Relaxed structures from a DFT study of the Al vacancy at the threading screw (c-type) dislocation in AlN (P63mc)

They can include metastable forms and reference structures, such as a clean host or a free molecule. Learned potentials proposed many of the starting structures, and made any amorphous part.

The defect in the dipole's cell (Al335N336, charge +3), relaxed in r2SCAN:
671
Lattice="17.0646 -18.8737 2.4891 20.2065 18.8737 -2.4891 0 0 9.9566" pbc="T T T"
N 26.64 11.662 -1.408
N 17.329 11.743 -1.326
N 15.72 14.501 -1.317
N 20.437 11.708 -1.195
N 23.545 11.685 -1.226
N 18.866 14.434 -1.063
Al 14.225 9.91 -1.032
N 21.994 14.401 -1.027
Al 26.668 9.863 -0.866
Al 15.746 12.632 -0.85
Al 15.796 7.238 -0.834
Al 17.33 9.921 -0.773
N 20.46 17.104 -0.759
Al 18.889 7.205 -0.657
Al 25.112 7.175 -0.748
Al 20.444 9.893 -0.653
Al 23.558 9.878 -0.687
Al 25.118 12.567 -0.665
Al 17.342 4.511 -0.569
Al 22 7.189 -0.628
Al 18.882 12.596 -0.609
Al 22.005 12.577 -0.561
Al 20.443 4.501 -0.482
Al 23.555 4.489 -0.535
Al 17.303 15.289 -0.475
Al 20.453 15.269 -0.359
N 34.327 1.759 -0.171
N 4.911 4.515 -0.099
Al 1.805 0.881 0.125
Al 4.901 0.884 0.105
N 7.98 4.63 0.094
Al 14.115 -0.929 0.191
Al 35.959 0.87 0.205
N 9.333 2.085 0.17
Al 26.598 -0.853 0.267
Al 7.943 0.933 0.252
N 32.784 4.426 0.265
N 31.167 1.673 0.389
N 9.599 7.234 0.391
Al 15.764 -3.588 0.486
Al 25.086 -3.574 0.501
Al 32.84 0.817 0.477
Al 6.459 3.604 0.484
N 11.156 9.933 0.529
N 11.062 -4.519 0.603
N 11.159 4.524 0.579
N 29.75 -4.524 0.652
Al 11.065 1.502 0.665
N 29.72 4.438 0.72
N 12.708 7.23 0.749
Al 12.662 -3.539 0.822
Al 7.982 6.365 0.801
Al 26.628 -6.275 0.866
Al 28.153 -3.641 0.922
Al 9.452 3.783 0.877
N 28.192 7.153 0.89
N 14.254 9.932 0.87
N 30.654 -1.715 1.023
N 12.873 1.971 1.029
N 26.636 9.853 1.034
N 7.975 -4.501 1.064
Al 31.298 3.503 1.052
N 26.652 4.447 1.143
N 14.282 4.568 1.086
N 15.814 7.231 1.068
N 17.353 9.926 1.129
N 15.799 12.64 1.053
Al 11.128 -6.301 1.185
N 9.558 -1.745 1.231
N 29.257 -1.209 1.192
N 28.186 1.73 1.15
Al 11.117 6.32 1.156
N 18.898 7.195 1.246
N 25.095 7.159 1.153
N 20.447 9.899 1.249
N 23.545 9.881 1.215
N 25.09 12.583 1.238
Al 9.569 -9.012 1.333
Al 29.72 -6.291 1.266
N 17.347 4.482 1.332
Al 29.772 6.25 1.304
N 21.997 7.178 1.274
Al 12.668 9.016 1.305
N 18.897 12.618 1.291
N 21.996 12.597 1.339
N 4.896 -4.486 1.36
Al 29.702 0.699 1.423
N 20.446 4.473 1.421
N 23.55 4.46 1.365
N 17.347 15.339 1.43
Al 9.564 -3.629 1.518
Al 31.143 -3.514 1.53
N 6.429 -1.782 1.539
Al 12.704 3.69 1.548
Al 28.221 8.957 1.477
Al 14.216 11.707 1.459
N 20.449 15.305 1.541
Al 8.015 -6.315 1.56
N 25.116 1.746 1.553
N 15.772 1.752 1.567
Al 28.228 3.554 1.592
Al 26.668 6.269 1.647
Al 14.233 6.356 1.564
Al 15.781 9.019 1.614
N 3.352 -1.775 1.69
N 34.396 -1.718 1.684
N 18.888 1.768 1.653
N 22.005 1.763 1.659
Al 25.107 8.963 1.722
Al 26.653 11.635 1.674
Al 17.33 6.303 1.803
Al 18.886 8.996 1.796
Al 21.998 8.983 1.834
Al 17.332 11.696 1.751
Al 15.791 14.361 1.754
Al 6.471 -3.617 1.926
Al 15.77 3.61 1.902
Al 25.106 3.591 1.94
Al 20.439 6.293 1.903
Al 23.552 6.281 1.853
Al 20.446 11.683 1.88
Al 23.557 11.67 1.851
N 17.308 -0.933 1.977
N 20.442 -0.926 1.959
N 23.574 -0.934 1.977
N 1.796 0.922 2.027
N 4.9 0.929 2.012
Al 18.9 14.374 2.005
Al 22.011 14.368 2.049
Al 3.362 -3.608 2.094
N 14.095 -0.98 2.11
N 26.676 -0.919 2.118
N 7.947 0.943 2.117
N 35.948 0.931 2.111
Al 18.88 3.601 2.06
Al 21.992 3.596 2.073
N 18.874 -3.614 2.245
Al 7.886 -0.886 2.228
Al 10.671 -0.716 2.202
Al 14.136 0.945 2.175
Al 26.648 0.942 2.229
N 22 -3.607 2.254
Al 17.316 0.908 2.321
Al 20.434 0.908 2.348
Al 23.548 0.908 2.33
Al 20.493 17.059 2.333
N 18.857 -14.383 2.359
N 20.431 -6.292 2.428
N 15.749 -3.627 2.382
N 25.126 -3.596 2.395
Al 1.826 -0.912 2.41
Al 4.905 -0.913 2.352
Al 36.036 -0.904 2.443
N 10.975 1.002 2.429
N 32.857 1.004 2.353
N 6.475 3.628 2.391
N 15.724 -14.404 2.475
N 17.302 -11.703 2.535
N 20.422 -11.676 2.492
N 18.867 -8.994 2.522
N 21.982 -8.965 2.546
N 17.311 -6.311 2.488
N 23.554 -6.28 2.518
N 23.525 -11.625 2.601
N 15.751 -9.027 2.643
Al 18.871 -1.783 2.646
Al 33.186 -0.726 2.591
N 14.174 -11.724 2.724
N 25.11 -8.953 2.721
N 14.2 -6.357 2.693
N 12.633 -3.694 2.728
Al 15.74 -1.773 2.716
Al 21.991 -1.779 2.653
Al 3.364 1.786 2.699
N 9.556 3.708 2.737
N 8.028 6.344 2.701
N 26.674 -6.246 2.767
N 28.241 -3.532 2.796
Al 25.103 -1.765 2.754
Al 6.441 1.791 2.782
Al 17.32 -15.299 2.919
Al 20.426 -15.291 2.874
N 12.633 -9.022 2.901
Al 20.428 -4.475 2.896
Al 28.307 -1.652 2.903
Al 34.461 1.834 2.919
N 31.284 3.542 2.943
N 11.071 -11.723 3.032
Al 17.323 -4.485 2.957
Al 23.539 -4.466 2.974
Al 9.497 1.859 3.045
Al 4.915 4.495 2.976
Al 14.205 -15.316 3.107
Al 18.877 -12.596 3.051
Al 21.976 -12.575 3.083
Al 20.428 -9.881 3.108
Al 18.878 -7.185 3.066
Al 21.978 -7.165 3.085
N 11.079 -6.323 3.086
N 11.159 6.299 3.058
Al 15.77 -12.608 3.167
Al 17.329 -9.905 3.155
Al 23.522 -9.847 3.213
N 9.531 -9.019 3.232
Al 15.783 -7.22 3.195
N 29.777 -6.221 3.167
Al 14.238 -4.55 3.173
Al 26.642 -4.439 3.239
Al 7.982 4.536 3.224
N 29.738 6.234 3.207
N 12.706 9.002 3.206
Al 14.219 -9.917 3.343
Al 25.086 -7.156 3.254
Al 12.723 -1.969 3.312
N 29.725 0.71 3.276
Al 32.88 4.47 3.336
Al 12.656 -12.628 3.424
N 9.422 -3.736 3.387
N 31.332 -3.461 3.447
Al 31.256 1.736 3.397
N 12.673 3.537 3.447
N 28.192 8.946 3.379
N 14.256 11.709 3.358
Al 26.633 -9.854 3.461
Al 12.674 -7.22 3.484
N 7.955 -6.347 3.462
N 28.192 3.506 3.488
N 26.643 6.241 3.547
N 14.248 6.292 3.46
Al 9.566 7.211 3.462
N 15.801 9.002 3.514
Al 11.118 -9.92 3.643
Al 28.182 -7.156 3.57
N 25.089 8.956 3.623
Al 11.118 9.907 3.608
N 26.633 11.647 3.576
Al 11.098 -4.529 3.669
Al 29.715 -4.444 3.735
Al 11.077 4.511 3.677
N 17.345 6.282 3.703
N 18.895 8.991 3.698
N 21.993 8.98 3.735
N 17.347 11.706 3.653
N 15.803 14.398 3.652
Al 9.565 -7.227 3.846
N 6.427 -3.585 3.837
N 10.963 -1.376 3.797
N 25.091 3.546 3.838
N 15.788 3.571 3.794
Al 29.773 4.46 3.791
N 20.443 6.276 3.803
N 23.541 6.26 3.754
Al 12.661 7.207 3.838
N 20.445 11.698 3.782
N 23.546 11.685 3.753
Al 14.218 9.901 3.947
N 18.893 14.412 3.906
N 3.338 -3.578 3.995
N 18.889 3.576 3.959
N 21.992 3.568 3.971
Al 28.221 7.164 3.966
N 22 14.402 3.952
N 7.904 -0.869 4.076
N 14.132 0.868 4.09
N 26.661 0.856 4.11
Al 14.199 4.498 4.139
Al 15.773 7.203 4.144
Al 26.663 9.854 4.116
Al 7.968 -4.606 4.18
Al 9.288 -2.061 4.206
N 17.316 0.877 4.214
N 20.442 0.881 4.246
N 23.562 0.875 4.228
Al 28.308 1.722 4.168
Al 26.669 4.47 4.2
Al 25.109 7.172 4.229
Al 17.332 9.894 4.21
Al 15.774 12.573 4.151
N 20.456 17.104 4.231
N 1.806 -0.879 4.309
N 4.884 -0.878 4.253
N 35.998 -0.873 4.338
Al 12.474 1.775 4.252
Al 18.882 7.194 4.322
Al 20.444 9.886 4.326
Al 23.557 9.877 4.292
Al 25.119 12.569 4.314
Al 4.906 -4.513 4.438
Al 31.595 -1.947 4.41
N 32.99 -0.814 4.372
Al 17.314 4.499 4.406
Al 23.552 4.487 4.441
Al 21.996 7.186 4.351
Al 18.893 12.579 4.371
Al 22.008 12.576 4.419
N 18.902 -1.811 4.546
Al 20.434 4.497 4.497
Al 17.341 15.242 4.528
N 15.809 -1.83 4.613
N 22.025 -1.802 4.554
N 25.169 -1.799 4.647
N 3.375 1.811 4.6
Al 15.711 1.805 4.586
Al 25.127 1.804 4.643
Al 20.46 15.266 4.625
Al 6.44 -1.813 4.676
N 6.515 1.815 4.684
Al 18.867 1.807 4.721
Al 21.995 1.805 4.732
N 17.311 -15.265 4.819
N 20.427 -15.26 4.776
N 20.448 -4.493 4.797
Al 3.365 -1.814 4.779
Al 34.513 -1.838 4.828
N 34.407 1.826 4.812
N 17.331 -4.514 4.858
N 23.577 -4.48 4.876
N 28.443 -1.727 4.901
N 9.694 1.869 4.903
N 4.938 4.508 4.88
N 14.202 -15.248 5.002
N 18.876 -12.579 4.952
N 21.991 -12.559 4.985
N 20.439 -9.877 5.01
N 18.885 -7.196 4.967
N 22.003 -7.172 4.987
Al 17.349 -0.885 5.048
Al 20.448 -0.883 5.035
N 15.759 -12.583 5.067
N 17.326 -9.904 5.055
N 23.552 -9.851 5.114
N 15.782 -7.247 5.096
N 14.263 -4.631 5.07
N 26.702 -4.462 5.138
N 12.915 -2.087 5.144
Al 23.565 -0.874 5.059
Al 26.714 -0.868 5.101
Al 1.831 0.885 5.106
Al 4.942 0.882 5.095
N 8.057 4.532 5.115
Al 17.336 -17.085 5.234
N 14.198 -9.916 5.244
N 25.126 -7.163 5.155
Al 14.307 -0.934 5.217
Al 8.132 0.928 5.184
Al 36.003 0.886 5.193
N 32.872 4.512 5.238
N 12.636 -12.614 5.322
Al 18.886 -3.58 5.323
Al 21.99 -3.572 5.331
N 31.287 1.864 5.292
Al 18.885 -14.39 5.436
N 26.67 -9.862 5.36
N 12.643 -7.233 5.387
Al 15.788 -3.603 5.447
Al 32.91 0.942 5.434
N 9.612 7.222 5.36
N 11.086 -9.93 5.544
N 28.228 -7.168 5.467
Al 20.432 -6.273 5.506
Al 25.088 -3.559 5.48
Al 6.484 3.589 5.479
N 11.155 9.925 5.506
Al 15.789 -14.382 5.552
Al 17.335 -11.695 5.613
Al 20.431 -11.68 5.57
Al 18.882 -8.985 5.599
Al 21.978 -8.964 5.626
Al 17.334 -6.294 5.562
Al 23.536 -6.264 5.597
N 11.085 -4.524 5.569
N 29.79 -4.465 5.632
Al 11.187 -1.5 5.646
N 11.18 4.52 5.571
Al 23.519 -11.653 5.688
Al 15.787 -9.019 5.722
N 9.534 -7.229 5.748
N 29.745 4.463 5.704
N 12.705 7.22 5.735
Al 14.223 -11.705 5.797
Al 25.084 -8.961 5.799
Al 14.262 -6.362 5.786
Al 26.635 -6.263 5.843
Al 28.168 -3.561 5.847
Al 9.583 3.542 5.798
Al 8.022 6.31 5.772
N 14.25 9.933 5.847
Al 12.796 -3.782 5.856
N 28.192 7.167 5.869
Al 12.672 -9.017 5.979
N 9.375 -1.97 6.019
Al 31.409 3.665 5.981
N 14.269 4.503 6.022
N 15.806 7.216 6.041
N 26.644 9.876 6.016
Al 11.118 -11.713 6.108
N 7.963 -4.567 6.085
N 28.187 1.815 6.07
N 26.617 4.488 6.104
Al 11.115 6.301 6.147
N 25.09 7.179 6.131
N 17.347 9.927 6.11
N 15.787 12.656 6.051
Al 11.126 -6.319 6.151
Al 29.723 -6.278 6.23
N 31.355 -1.849 6.192
Al 29.674 -1.232 6.165
N 12.688 1.748 6.189
N 18.897 7.199 6.224
N 20.447 9.902 6.228
N 23.545 9.89 6.193
N 25.1 12.595 6.214
Al 9.57 -9.017 6.308
N 4.896 -4.48 6.339
N 17.345 4.489 6.31
N 23.549 4.465 6.344
Al 29.778 6.28 6.285
N 21.996 7.183 6.253
Al 12.669 9.01 6.285
N 18.896 12.619 6.27
N 21.998 12.601 6.319
N 20.447 4.478 6.398
Al 14.209 11.711 6.44
N 17.333 15.313 6.416
Al 9.543 -3.688 6.541
Al 29.894 1.571 6.454
N 15.82 1.781 6.491
N 25.129 1.754 6.545
Al 12.682 3.629 6.479
Al 28.175 3.65 6.545
Al 14.228 6.314 6.519
Al 28.225 8.973 6.456
N 20.443 15.3 6.523
Al 8.009 -6.356 6.563
Al 31.276 -3.677 6.606
N 6.478 -1.752 6.573
N 18.901 1.773 6.623
N 22.011 1.767 6.634
Al 26.657 6.298 6.625
Al 15.775 9.012 6.588
N 3.363 -1.771 6.68
N 34.42 -1.775 6.697
Al 25.11 8.981 6.701
Al 17.321 11.71 6.731
Al 26.675 11.67 6.652
Al 15.73 14.422 6.746
Al 17.329 6.307 6.781
Al 23.551 6.288 6.83
Al 18.883 9.001 6.775
Al 21.999 8.988 6.811
Al 23.563 11.68 6.828
Al 6.477 -3.612 6.906
N 20.458 -0.924 6.938
Al 15.776 3.616 6.879
Al 25.102 3.599 6.925
Al 20.439 6.297 6.88
Al 20.445 11.688 6.859
N 26.746 -0.961 7.008
N 17.35 -0.931 6.954
N 23.583 -0.926 6.958
N 1.81 0.922 7.006
N 4.94 0.931 6.99
Al 18.884 3.605 7.034
Al 21.992 3.6 7.049
Al 18.884 14.38 6.99
Al 22.013 14.373 7.028
N 17.315 -17.065 7.134
Al 3.367 -3.606 7.079
N 14.304 -0.941 7.081
N 35.958 0.913 7.088
N 8.151 0.978 7.105
N 18.886 -3.614 7.225
N 22.005 -3.607 7.231
Al 8.117 -0.946 7.173
Al 11.575 0.727 7.169
Al 14.364 0.888 7.187
Al 26.671 0.911 7.157
N 18.878 -14.378 7.338
Al 4.938 -0.91 7.335
Al 17.352 0.912 7.294
Al 20.444 0.911 7.324
Al 23.553 0.914 7.306
N 32.838 0.891 7.298
Al 20.459 17.059 7.297
N 20.437 -6.295 7.407
N 15.771 -3.629 7.354
N 25.122 -3.591 7.374
N 11.279 -0.99 7.401
Al 32.886 -0.958 7.37
Al 1.825 -0.911 7.393
Al 35.991 -0.921 7.437
N 6.494 3.625 7.375
N 15.76 -14.379 7.454
N 17.316 -11.694 7.515
N 20.435 -11.679 7.472
N 18.875 -8.995 7.501
N 21.992 -8.974 7.526
N 17.32 -6.313 7.464
N 23.558 -6.28 7.497
N 23.55 -11.654 7.586
N 15.76 -9.017 7.624
Al 18.893 -1.783 7.629
Al 21.999 -1.778 7.63
N 14.197 -11.694 7.7
N 25.114 -8.959 7.699
N 14.216 -6.342 7.687
N 26.676 -6.248 7.738
N 12.689 -3.705 7.716
Al 15.811 -1.79 7.738
Al 25.118 -1.755 7.696
Al 3.382 1.784 7.673
Al 6.509 1.773 7.717
N 9.61 3.694 7.704
N 8.04 6.354 7.664
N 28.241 -3.465 7.758
Al 17.342 -15.291 7.9
Al 20.445 -15.29 7.854
N 12.638 -9.011 7.88
Al 17.335 -4.491 7.933
Al 20.435 -4.477 7.875
Al 34.428 1.746 7.884
N 31.249 3.446 7.886
Al 18.888 -12.593 8.031
N 11.083 -11.707 8.012
Al 18.883 -7.187 8.045
Al 23.538 -4.466 7.955
Al 12.751 -1.855 8.015
N 29.723 -0.694 7.979
Al 4.923 4.488 7.957
N 11.163 6.322 8.048
Al 14.255 -15.28 8.097
Al 15.785 -12.592 8.147
Al 21.989 -12.583 8.065
Al 17.336 -9.899 8.136
Al 20.434 -9.883 8.088
Al 21.983 -7.171 8.064
N 11.083 -6.296 8.053
N 29.761 -6.229 8.126
Al 23.533 -9.865 8.191
N 9.536 -9 8.211
Al 15.792 -7.214 8.183
Al 25.087 -7.16 8.231
Al 14.265 -4.533 8.2
Al 26.63 -4.445 8.199
Al 28.096 -1.676 8.234
N 29.725 0.835 8.166
Al 8.007 4.55 8.154
N 29.74 6.217 8.184
N 12.71 9.015 8.184
Al 14.228 -9.899 8.324
Al 9.523 1.969 8.293
N 12.823 3.737 8.349
Al 32.871 4.435 8.331
N 14.252 11.713 8.338
Al 12.688 -12.579 8.407
Al 26.635 -9.867 8.438
N 9.571 -3.533 8.441
N 28.179 3.498 8.447
N 14.288 6.348 8.42
Al 9.567 7.216 8.445
N 28.194 8.945 8.356
Al 12.677 -7.208 8.458
Al 28.178 -7.165 8.548
N 7.993 -6.289 8.458
N 31.278 -3.492 8.473
Al 31.413 1.682 8.489
N 26.644 6.24 8.526
N 15.811 9.023 8.488
Al 11.121 -9.905 8.623
Al 11.146 4.526 8.636
N 25.092 8.962 8.601
Al 11.116 9.905 8.585
Al 11.169 -4.508 8.666
Al 29.698 -4.469 8.732
N 17.356 6.293 8.684
N 23.545 6.262 8.731
N 18.893 9.005 8.677
N 21.993 8.984 8.713
Al 9.581 -7.206 8.837
N 6.454 -3.57 8.798
N 11.282 1.383 8.768
N 25.098 3.545 8.823
N 15.817 3.585 8.79
Al 29.764 4.447 8.788
N 20.447 6.281 8.781
Al 12.678 7.223 8.804
N 18.905 3.577 8.934
N 21.998 3.569 8.949
Al 28.223 7.163 8.949
N 3.349 -3.577 8.977
N 14.341 0.872 9.035
Al 8.046 -4.498 9.138
N 8.116 -0.867 9.09
N 26.664 0.803 9.053
Al 14.279 4.605 9.137
Al 31.065 -1.723 9.182
N 4.929 -0.878 9.228
N 17.367 0.877 9.194
N 20.456 0.878 9.223
N 23.561 0.871 9.203
Al 28.228 1.776 9.238
Al 12.959 2.063 9.171
Al 26.668 4.476 9.205
Al 9.777 -1.776 9.253
N 1.797 -0.885 9.29
N 32.752 -0.931 9.275
N 35.932 -0.892 9.328
Al 4.931 -4.501 9.413
N 18.876 -1.81 9.531
N 22.009 -1.807 9.531
Al 6.539 -1.806 9.591
N 15.73 -1.815 9.641
N 25.155 -1.807 9.607
N 3.342 1.809 9.572
N 6.436 1.83 9.613
Al 15.813 1.811 9.626
Al 25.125 1.794 9.609
Al 3.383 -1.81 9.745
Al 34.356 -1.816 9.723
Al 18.897 1.809 9.708
Al 22.001 1.805 9.713
N 17.31 -15.273 9.799
N 20.435 -15.261 9.753
N 17.307 -4.508 9.837
N 20.438 -4.493 9.776
N 18.873 -12.58 9.931
N 18.874 -7.193 9.947
N 23.568 -4.483 9.855
N 12.543 -1.867 9.875
N 14.185 -15.302 9.994
N 15.749 -12.599 10.048
N 21.993 -12.564 9.966
N 17.315 -9.901 10.036
N 20.434 -9.878 9.989
N 21.997 -7.173 9.964
Al 17.312 -0.883 10.037
Al 20.433 -0.885 10.015
Al 23.544 -0.88 10.033
N 23.55 -9.853 10.089
N 15.756 -7.221 10.081
N 25.118 -7.17 10.132
N 14.185 -4.532 10.092
N 26.686 -4.49 10.095
N 28.266 -1.866 10.128
Al 17.333 -17.096 10.211
N 14.191 -9.922 10.225
N 12.627 -12.644 10.308
N 26.668 -9.862 10.338
Al 18.871 -3.581 10.302
Al 21.982 -3.575 10.312
Al 18.884 -14.394 10.414
N 12.629 -7.225 10.357
N 28.222 -7.178 10.446
Al 15.774 -14.406 10.533
Al 20.43 -11.683 10.548
N 11.084 -9.934 10.523
Al 17.322 -6.288 10.545
Al 20.425 -6.273 10.485
Al 17.327 -11.699 10.592
Al 18.876 -8.985 10.578
Al 21.975 -8.966 10.603
Al 23.531 -6.267 10.575
Al 23.524 -11.654 10.657
Al 15.773 -9.008 10.702
N 9.537 -7.221 10.735
Al 14.217 -11.716 10.782
Al 25.081 -8.964 10.776
Al 14.221 -6.309 10.758
Al 12.668 -9.01 10.958
Al 11.115 -11.718 11.093
N 17.282 -17.078 12.112
